Relaxed surfaces of Zr5Ge4 (P41212)

Miller indices refer to the conventional cell with roughly a = 7.3 Å, c = 13.2 Å. A slab's termination, or an adsorbate's site, needn't be the most stable one. Unless it was free, the lattice is the bulk crystal's, which may come from another functional.

A (110) slab (32 Ge and 40 Zr atoms), relaxed in RPBE:
72
Lattice="10.3611 0 0 0 13.3141 0 0 0 23.7577" pbc="T T F"
Ge 9.104 4.25 7.411
Ge 4.624 4.475 7.403
Ge 5.737 8.839 7.403
Ge 1.258 9.064 7.411
Zr 0 6.657 7.574
Zr 1.775 3.901 7.884
Zr 6.933 6.217 7.869
Zr 3.428 7.098 7.869
Zr 8.586 9.413 7.884
Ge 6.946 0.791 8.016
Ge 3.415 12.523 8.016
Zr 4.418 1.77 8.331
Zr 5.943 11.544 8.331
Zr 9.532 1.747 8.487
Zr 0.829 11.567 8.487
Ge 1.775 1.083 8.865
Ge 8.586 12.231 8.865
Zr 6.965 3.335 9.19
Zr 3.396 9.979 9.19
Ge 1.724 5.742 9.794
Ge 8.637 7.572 9.794
Zr 4.398 4.997 10.134
Zr 5.963 8.317 10.134
Zr 9.557 4.957 10.159
Zr 0.804 8.357 10.159
Ge 6.925 5.714 10.74
Ge 3.437 7.6 10.74
Ge 4.866 2.262 10.949
Ge 5.495 11.052 10.949
Zr 0 0 10.969
Zr 6.945 0.34 11.001
Ge 8.918 2.389 11.027
Ge 1.443 10.925 11.027
Zr 3.416 12.974 11.001
Zr 1.779 2.967 11.067
Zr 8.582 10.347 11.067
Zr 6.96 3.69 12.691
Ge 3.738 4.268 12.731
Ge 6.623 9.046 12.731
Zr 3.401 9.624 12.691
Ge 10.047 4.395 12.808
Zr 1.764 6.317 12.757
Zr 5.181 6.657 12.789
Zr 8.597 6.997 12.757
Ge 0.314 8.919 12.808
Ge 1.744 0.943 13.017
Ge 8.617 12.371 13.017
Zr 4.377 1.7 13.598
Zr 9.578 1.66 13.623
Zr 5.984 11.614 13.598
Zr 0.783 11.654 13.623
Ge 6.905 0.915 13.964
Ge 3.456 12.399 13.964
Zr 1.784 3.322 14.567
Zr 8.577 9.992 14.567
Ge 6.955 5.574 14.893
Ge 3.406 7.74 14.893
Zr 4.352 4.91 15.271
Zr 6.009 8.404 15.271
Zr 9.599 4.887 15.427
Zr 0.763 8.427 15.427
Ge 1.766 5.866 15.742
Ge 8.595 7.448 15.742
Zr 1.752 0.441 15.889
Zr 6.955 2.756 15.874
Zr 3.406 10.558 15.874
Zr 8.609 12.874 15.889
Zr 5.181 0 16.184
Ge 3.923 2.407 16.347
Ge 6.438 10.907 16.347
Ge 9.805 2.182 16.355
Ge 0.556 11.132 16.355

A (110) slab with H added as an adsorbate (32 Ge, 1 H and 40 Zr atoms), relaxed in RPBE with the first 36 atoms held:
73
Lattice="10.3611 0 0 0 13.3141 0 0 0 23.7577" pbc="T T F"
Ge 9.104 4.25 6.161
Ge 4.624 4.475 6.153
Ge 5.737 8.839 6.153
Ge 1.258 9.064 6.161
Zr 0 6.657 6.324
Zr 1.775 3.901 6.634
Zr 6.933 6.217 6.619
Zr 3.428 7.098 6.619
Zr 8.586 9.413 6.634
Ge 6.946 0.791 6.766
Ge 3.415 12.523 6.766
Zr 4.418 1.77 7.081
Zr 5.943 11.544 7.081
Zr 9.532 1.747 7.237
Zr 0.829 11.567 7.237
Ge 1.775 1.083 7.615
Ge 8.586 12.231 7.615
Zr 6.965 3.335 7.94
Zr 3.396 9.979 7.94
Ge 1.724 5.742 8.544
Ge 8.637 7.572 8.544
Zr 4.398 4.997 8.884
Zr 9.557 4.957 8.909
Zr 5.963 8.317 8.884
Zr 0.804 8.357 8.909
Ge 6.925 5.714 9.49
Ge 3.437 7.6 9.49
Zr 0 0 9.719
Ge 4.866 2.262 9.699
Ge 5.495 11.052 9.699
Zr 6.945 0.34 9.751
Ge 8.918 2.389 9.777
Zr 1.779 2.967 9.817
Zr 8.582 10.347 9.817
Ge 1.443 10.925 9.777
Zr 3.416 12.974 9.751
Zr 6.962 3.693 11.443
Zr 3.394 9.62 11.443
Ge 3.74 4.266 11.484
Zr 1.765 6.317 11.504
Zr 5.18 6.66 11.541
Zr 8.601 6.999 11.504
Ge 6.622 9.047 11.48
Ge 10.055 4.395 11.561
Ge 0.313 8.92 11.555
Ge 1.745 0.943 11.778
Ge 8.617 12.377 11.768
Zr 4.378 1.694 12.348
Zr 5.986 11.621 12.337
Zr 9.582 1.665 12.369
Zr 0.781 11.653 12.374
Ge 3.45 12.37 12.644
Ge 6.912 0.927 12.734
Zr 1.794 3.316 13.335
Zr 8.576 9.992 13.316
Ge 6.965 5.582 13.646
Ge 3.403 7.748 13.655
Zr 4.363 4.921 14.017
Zr 6 8.418 14.022
Zr 9.615 4.897 14.178
Zr 0.759 8.413 14.171
Ge 1.778 5.859 14.496
Ge 8.588 7.454 14.495
Zr 6.988 2.762 14.648
Zr 3.335 10.605 14.644
Zr 8.614 12.892 14.647
Zr 1.797 0.372 14.683
Zr 5.152 13.283 14.891
Ge 9.842 2.174 15.095
Ge 3.986 2.423 15.085
Ge 6.476 10.919 15.088
Ge 0.477 11.094 15.084
H 3.322 12.484 15.642

A (110) slab with H added as an adsorbate (32 Ge, 1 H and 40 Zr atoms), relaxed in RPBE with the first 36 atoms held:
73
Lattice="10.3611 0 0 0 13.3141 0 0 0 23.7577" pbc="T T F"
Ge 9.104 4.25 6.161
Ge 4.624 4.475 6.153
Ge 5.737 8.839 6.153
Ge 1.258 9.064 6.161
Zr 0 6.657 6.324
Zr 1.775 3.901 6.634
Zr 6.933 6.217 6.619
Zr 3.428 7.098 6.619
Zr 8.586 9.413 6.634
Ge 6.946 0.791 6.766
Ge 3.415 12.523 6.766
Zr 4.418 1.77 7.081
Zr 5.943 11.544 7.081
Zr 9.532 1.747 7.237
Zr 0.829 11.567 7.237
Ge 1.775 1.083 7.615
Ge 8.586 12.231 7.615
Zr 6.965 3.335 7.94
Zr 3.396 9.979 7.94
Ge 1.724 5.742 8.544
Ge 8.637 7.572 8.544
Zr 4.398 4.997 8.884
Zr 9.557 4.957 8.909
Zr 5.963 8.317 8.884
Zr 0.804 8.357 8.909
Ge 6.925 5.714 9.49
Ge 3.437 7.6 9.49
Zr 0 0 9.719
Ge 4.866 2.262 9.699
Ge 5.495 11.052 9.699
Zr 6.945 0.34 9.751
Ge 8.918 2.389 9.777
Zr 1.779 2.967 9.817
Zr 8.582 10.347 9.817
Ge 1.443 10.925 9.777
Zr 3.416 12.974 9.751
Zr 3.411 9.629 11.437
Zr 6.966 3.695 11.451
Ge 3.737 4.261 11.481
Zr 1.767 6.312 11.51
Zr 5.164 6.666 11.524
Zr 8.591 7.007 11.497
Ge 6.615 9.058 11.476
Ge 10.041 4.407 11.581
Ge 0.319 8.91 11.558
Ge 1.743 0.94 11.777
Ge 8.628 12.381 11.774
Zr 4.384 1.695 12.346
Zr 6 11.634 12.347
Zr 9.569 1.689 12.374
Zr 0.799 11.637 12.367
Ge 3.471 12.388 12.7
Ge 6.912 0.945 12.77
Zr 1.778 3.318 13.343
Zr 8.584 9.988 13.31
Ge 6.921 5.634 13.567
Ge 3.392 7.73 13.644
Zr 4.341 4.912 14.013
Zr 5.997 8.411 14.01
Zr 9.523 4.853 14.221
Zr 0.747 8.404 14.178
Ge 1.739 5.848 14.505
Ge 8.568 7.449 14.505
Zr 1.818 0.396 14.645
Zr 3.396 10.549 14.617
Zr 7.006 2.837 14.699
Zr 8.597 12.866 14.656
Zr 5.185 13.29 14.955
Ge 9.947 2.026 15.073
Ge 3.965 2.401 15.093
Ge 6.456 10.902 15.09
Ge 0.554 11.112 15.091
H 8.28 4.081 15.602

A (110) slab with N added as an adsorbate (32 Ge, 1 N and 40 Zr atoms), relaxed in RPBE with the first 36 atoms held:
73
Lattice="10.3611 0 0 0 13.3141 0 0 0 23.7577" pbc="T T F"
Ge 9.104 4.25 6.161
Ge 4.624 4.475 6.153
Ge 5.737 8.839 6.153
Ge 1.258 9.064 6.161
Zr 0 6.657 6.324
Zr 1.775 3.901 6.634
Zr 6.933 6.217 6.619
Zr 3.428 7.098 6.619
Zr 8.586 9.413 6.634
Ge 6.946 0.791 6.766
Ge 3.415 12.523 6.766
Zr 4.418 1.77 7.081
Zr 5.943 11.544 7.081
Zr 9.532 1.747 7.237
Zr 0.829 11.567 7.237
Ge 1.775 1.083 7.615
Ge 8.586 12.231 7.615
Zr 6.965 3.335 7.94
Zr 3.396 9.979 7.94
Ge 1.724 5.742 8.544
Ge 8.637 7.572 8.544
Zr 4.398 4.997 8.884
Zr 9.557 4.957 8.909
Zr 5.963 8.317 8.884
Zr 0.804 8.357 8.909
Ge 6.925 5.714 9.49
Ge 3.437 7.6 9.49
Zr 0 0 9.719
Ge 4.866 2.262 9.699
Ge 5.495 11.052 9.699
Zr 6.945 0.34 9.751
Ge 8.918 2.389 9.777
Zr 1.779 2.967 9.817
Zr 8.582 10.347 9.817
Ge 1.443 10.925 9.777
Zr 3.416 12.974 9.751
Zr 6.966 3.696 11.438
Zr 3.408 9.615 11.422
Ge 3.748 4.25 11.48
Zr 1.772 6.307 11.496
Zr 5.18 6.662 11.533
Zr 8.597 7.007 11.506
Ge 0.323 8.915 11.55
Ge 6.6 9.06 11.476
Ge 10.062 4.39 11.556
Ge 1.745 0.94 11.772
Ge 8.617 12.387 11.768
Zr 4.371 1.673 12.372
Zr 9.591 1.67 12.383
Zr 0.78 11.648 12.373
Zr 5.977 11.639 12.357
Ge 3.44 12.339 12.585
Ge 6.918 0.94 12.731
Zr 1.805 3.313 13.346
Zr 8.568 9.986 13.288
Ge 6.965 5.597 13.639
Ge 3.385 7.74 13.632
Zr 4.361 4.955 13.996
Zr 5.987 8.426 14.021
Zr 9.612 4.893 14.166
Zr 0.725 8.367 14.167
Ge 1.771 5.84 14.497
Ge 8.562 7.463 14.499
Zr 6.999 2.828 14.608
Zr 1.852 0.32 14.747
Zr 3.267 10.638 14.696
Zr 8.636 12.872 14.656
Ge 9.798 2.195 15.11
Ge 4.065 2.484 15.076
Ge 6.52 10.938 15.06
Ge 0.344 11.013 15.051
Zr 5.081 13.273 15.12
N 3.326 12.442 15.663

A (110) slab with N added as an adsorbate (32 Ge, 1 N and 40 Zr atoms), relaxed in RPBE with the first 45 atoms held:
73
Lattice="10.3611 0 0 0 13.3141 0 0 0 23.7577" pbc="T T F"
Ge 9.104 4.25 6.161
Ge 4.624 4.475 6.153
Ge 5.737 8.839 6.153
Ge 1.258 9.064 6.161
Zr 0 6.657 6.324
Zr 1.775 3.901 6.634
Zr 6.933 6.217 6.619
Zr 3.428 7.098 6.619
Zr 8.586 9.413 6.634
Ge 6.946 0.791 6.766
Ge 3.415 12.523 6.766
Zr 4.418 1.77 7.081
Zr 5.943 11.544 7.081
Zr 9.532 1.747 7.237
Zr 0.829 11.567 7.237
Ge 1.775 1.083 7.615
Ge 8.586 12.231 7.615
Zr 6.965 3.335 7.94
Zr 3.396 9.979 7.94
Ge 1.724 5.742 8.544
Ge 8.637 7.572 8.544
Zr 4.398 4.997 8.884
Zr 9.557 4.957 8.909
Zr 5.963 8.317 8.884
Zr 0.804 8.357 8.909
Ge 6.925 5.714 9.49
Ge 3.437 7.6 9.49
Zr 0 0 9.719
Ge 4.866 2.262 9.699
Ge 5.495 11.052 9.699
Zr 6.945 0.34 9.751
Ge 8.918 2.389 9.777
Zr 1.779 2.967 9.817
Zr 8.582 10.347 9.817
Ge 1.443 10.925 9.777
Zr 3.416 12.974 9.751
Zr 6.96 3.69 11.441
Zr 3.402 9.624 11.441
Ge 3.738 4.268 11.481
Zr 1.764 6.317 11.507
Zr 5.181 6.657 11.539
Zr 8.597 6.997 11.507
Ge 6.623 9.046 11.481
Ge 10.047 4.395 11.558
Ge 0.314 8.919 11.558
Ge 1.744 0.927 11.767
Ge 8.618 12.371 11.772
Zr 4.383 1.684 12.358
Zr 9.579 1.664 12.374
Zr 0.773 11.645 12.385
Zr 5.992 11.633 12.372
Ge 6.918 0.968 12.587
Ge 3.446 12.376 12.735
Zr 1.79 3.326 13.293
Zr 8.559 9.997 13.344
Ge 6.972 5.572 13.638
Ge 3.396 7.719 13.645
Zr 4.368 4.889 14.025
Zr 6.001 8.36 14
Zr 9.632 4.944 14.174
Zr 0.747 8.418 14.173
Ge 1.793 5.85 14.503
Ge 8.588 7.472 14.505
Zr 3.367 10.489 14.613
Zr 1.726 0.439 14.656
Zr 7.092 2.671 14.7
Zr 8.508 12.989 14.747
Zr 5.279 0.039 15.117
Ge 10.015 2.296 15.055
Ge 3.839 2.375 15.064
Ge 6.3 10.83 15.075
Ge 0.566 11.117 15.111
N 7.033 0.865 15.663
